Relaxed crystal structures

BaSrCrRuO6 (P63mc), relaxed in r2SCAN:
{"group": "P6_3mc", "cell": {"a": 5.626, "c": 9.395}, "sites": [["Sr", "2a", 0, 0, 0.004], ["Ba", "2b", "1/3", "2/3", 0.2255], ["Cr", "2b", "1/3", "2/3", 0.5827], ["Ru", "2b", "1/3", "2/3", 0.8559], ["O", "6c", 0.4996, 0.5004, -0.0283], ["O", "6c", 0.18, 0.82, 0.7182]]}

BaSrCrRuO6 (P63mc), relaxed in r2SCAN:
{"group": "P6_3mc", "cell": {"a": 5.674, "c": 9.119}, "sites": [["Ba", "2a", 0, 0, 0.003], ["Sr", "2b", "1/3", "2/3", 0.2524], ["Cr", "2b", "1/3", "2/3", 0.6228], ["Ru", "2b", "1/3", "2/3", 0.8813], ["O", "6c", 0.5009, 0.4991, 0.0014], ["O", "6c", 0.1756, 0.8244, 0.7498]]}
